Relaxed surfaces of SbGeBr (P-3m1)

Miller indices refer to the conventional cell with roughly a = 4.1 Å, c = 13.6 Å. A slab's termination, or an adsorbate's site, needn't be the most stable one. Unless it was free, the lattice is the bulk crystal's, which may come from another functional.

A (0001) slab (2 Br, 2 Ge and 2 Sb atoms), relaxed in r2SCAN+D4:
6
Lattice="4.0986 0 0 -2.0493 3.5495 0 0 0 24.8636" pbc="T T F"
Br 0 2.366 7.141
Ge 0 2.366 9.446
Sb 2.049 1.183 10.644
Sb 0 2.366 14.22
Ge 2.049 1.183 15.417
Br 2.049 1.183 17.722

A (0001) slab (2 Br, 2 Ge and 2 Sb atoms), relaxed in r2SCAN+D4:
6
Lattice="4.0986 0 0 -2.0493 3.5495 0 0 0 24.2111" pbc="T T F"
Sb 0 2.366 7.138
Ge 2.049 1.183 8.334
Br 2.049 1.183 10.641
Br 0 2.366 13.57
Ge 0 2.366 15.877
Sb 2.049 1.183 17.073
